Relaxed structures: I41md NbP(103) on P4/mmm MnAl(001)

3 cells of NbP(103) on 10 of MnAl(001), with [3-1-1] along [1-10]; the film is strained by +2.5% and +0.2% in the plane and −0.7% along its normal. The learned potential PET-MAD placed the film on the substrate, for up to three pairs of terminations. DFT then relaxed up to 6 Å on each side of the interface, with the rest of the substrate held and the rest of the film rigid, and the same atoms of each slab alone.

The interface (40 Al, 40 Mn, 30 Nb and 30 P atoms), relaxed in r2SCAN+rVV10:
140
Lattice="-5.5807 5.5807 0 -8.371 -5.5807 0 0 0 38.4" pbc="T T F"
Al -6.976 -4.186 6.942
Al -9.766 -1.395 6.942
Al -6.976 -1.395 6.942
Al -4.186 -1.395 6.942
Al -9.766 1.395 6.942
Al -6.976 1.395 6.942
Al -4.185 1.395 6.942
Al -1.395 1.395 6.942
Al -6.976 4.186 6.942
Al -4.186 4.186 6.942
Mn -8.371 -2.79 8.702
Mn -5.581 -2.79 8.702
Mn -11.161 0 8.702
Mn -8.371 0 8.702
Mn -5.581 0 8.702
Mn -2.79 0 8.702
Mn 0 0 8.702
Mn -8.371 2.79 8.702
Mn -5.581 2.79 8.702
Mn -2.79 2.79 8.702
Al -6.976 -4.186 10.462
Al -9.766 -1.395 10.462
Al -6.976 -1.395 10.462
Al -4.186 -1.395 10.462
Al -9.766 1.395 10.462
Al -6.976 1.395 10.462
Al -4.185 1.395 10.462
Al -1.395 1.395 10.462
Al -6.976 4.186 10.462
Al -4.186 4.186 10.462
Mn -8.371 -2.79 12.222
Mn -5.581 -2.79 12.222
Mn -11.161 0 12.222
Mn -8.371 0 12.222
Mn -5.581 0 12.222
Mn -2.79 0 12.222
Mn 0 0 12.222
Mn -8.371 2.79 12.222
Mn -5.581 2.79 12.222
Mn -2.79 2.79 12.222
Al -6.976 -4.186 13.982
Al -9.766 -1.395 13.982
Al -6.976 -1.395 13.982
Al -4.186 -1.395 13.982
Al -9.766 1.395 13.982
Al -6.976 1.395 13.982
Al -4.185 1.395 13.982
Al -1.395 1.395 13.982
Al -6.976 4.186 13.982
Al -4.186 4.186 13.982
Mn -11.166 0.002 15.723
Mn -5.566 5.557 15.747
Mn -8.358 -2.788 15.761
Mn -5.568 -2.816 15.751
Mn -8.38 0.021 15.765
Mn -5.585 0.006 15.797
Mn -2.791 -0.004 15.769
Mn -8.358 2.792 15.77
Mn -5.597 2.79 15.753
Mn -2.813 2.811 15.784
Al -9.729 -4.183 17.451
Al -6.963 -1.416 17.503
Al -4.18 -1.423 17.528
Al -9.758 -1.341 17.529
Al -6.966 -4.241 17.553
Al -9.773 1.375 17.565
Al -6.977 1.414 17.616
Al -4.217 1.427 17.558
Al -6.97 4.191 17.588
Al -4.225 4.191 17.584
Mn -11.033 -2.787 19.148
Mn -8.309 -2.75 19.227
Mn -5.512 -0.167 19.291
Mn -2.766 0.135 19.262
Mn -8.492 -5.431 19.414
Mn -5.602 -2.995 19.401
Mn -8.359 0.02 19.412
Mn -8.476 2.884 19.373
Mn -11.36 -0.224 19.654
Mn -5.679 2.872 19.689
P -9.657 -3.756 20.871
P -6.903 -1.683 20.888
P -4.082 0.076 21.147
P -10.443 1.015 21.401
P -4.917 4.604 21.39
Nb -9.242 -1.303 21.624
Nb -3.6 2.435 21.647
P -7.706 2.804 21.551
Nb -6.44 0.64 21.689
Nb -7.353 -4.039 22.019
Nb -4.593 -2.16 22.102
Nb -1.764 -0.346 22.111
P -10.831 -1.834 23.472
P -8.057 0.009 23.473
P -5.237 1.908 23.505
P -8.967 -4.626 23.952
P -6.215 -2.777 23.953
P -3.41 -0.92 24.004
Nb -10.439 0.647 23.975
Nb -7.644 2.496 24.03
Nb -4.84 4.373 23.989
Nb -8.608 -2.176 24.62
Nb -5.818 -0.311 24.628
Nb -3.01 1.545 24.627
P -12.032 0.046 25.875
P -9.259 1.9 25.887
P -6.45 3.775 25.885
Nb -8.848 -4.93 26.502
Nb -6.058 -3.07 26.502
P -10.223 -2.761 26.483
Nb -3.268 -1.21 26.502
P -7.433 -0.901 26.483
P -4.643 0.959 26.483
Nb -9.829 -0.281 27.102
Nb -7.038 1.579 27.102
Nb -4.248 3.439 27.102
P -7.659 -3.687 28.381
P -4.869 -1.827 28.381
P -2.079 0.033 28.381
P -11.445 -0.872 28.926
P -8.654 0.989 28.926
P -5.864 2.849 28.926
Nb -10.058 -3.069 29.026
Nb -7.268 -1.209 29.026
Nb -4.477 0.651 29.026
Nb -11.04 1.598 29.658
Nb -8.249 3.459 29.658
Nb -5.459 5.319 29.658
P -8.924 -1.74 30.989
P -6.133 0.12 30.989
P -3.343 1.98 30.989
Nb -11.281 -1.198 31.286
Nb -8.491 0.662 31.286
Nb -5.7 2.523 31.286
Nb -9.402 -4.067 31.649
Nb -6.612 -2.207 31.649
Nb -3.821 -0.347 31.649
P -12.543 0.86 31.725
P -9.753 2.72 31.725
P -6.963 4.58 31.725

The strained slab of I41md NbP(103) alone (30 Nb and 30 P atoms), relaxed in r2SCAN+rVV10:
60
Lattice="-5.5807 5.5807 0 -8.371 -5.5807 0 0 0 24" pbc="T T F"
P -9.79 -3.646 6.628
P -7 -1.786 6.628
P -4.209 0.074 6.628
P -10.654 0.86 7.13
P -7.864 2.721 7.13
P -5.074 4.581 7.13
Nb -9.318 -1.308 7.316
Nb -6.528 0.552 7.316
Nb -3.738 2.413 7.316
Nb -7.494 -4.109 7.711
Nb -4.703 -2.248 7.711
Nb -1.913 -0.388 7.711
P -10.935 -1.887 9.118
P -8.144 -0.026 9.118
P -5.354 1.834 9.118
P -9.111 -4.686 9.606
P -6.321 -2.826 9.606
P -3.531 -0.966 9.606
Nb -10.548 0.605 9.651
Nb -7.757 2.465 9.651
Nb -4.967 4.325 9.651
Nb -8.718 -2.216 10.25
Nb -5.927 -0.356 10.25
Nb -3.137 1.505 10.25
P -12.16 0.011 11.536
P -9.37 1.872 11.536
P -6.58 3.732 11.536
Nb -8.964 -4.973 12.139
Nb -6.174 -3.113 12.139
P -10.339 -2.804 12.119
Nb -3.383 -1.252 12.139
P -7.548 -0.944 12.119
P -4.758 0.917 12.119
Nb -9.944 -0.324 12.739
Nb -7.154 1.536 12.739
Nb -4.364 3.397 12.739
P -7.775 -3.73 14.017
P -4.984 -1.87 14.017
P -2.194 -0.01 14.017
P -11.56 -0.914 14.563
P -8.77 0.946 14.563
P -5.979 2.806 14.563
Nb -10.173 -3.112 14.662
Nb -7.383 -1.252 14.662
Nb -4.593 0.608 14.662
Nb -11.155 1.556 15.294
Nb -8.365 3.416 15.294
Nb -5.575 5.276 15.294
P -9.039 -1.783 16.625
P -6.249 0.077 16.625
P -3.459 1.938 16.625
Nb -11.397 -1.241 16.922
Nb -8.606 0.62 16.922
Nb -5.816 2.48 16.922
Nb -9.517 -4.11 17.286
Nb -6.727 -2.25 17.286
Nb -3.937 -0.39 17.286
P -12.659 0.817 17.361
P -9.869 2.678 17.361
P -7.078 4.538 17.361
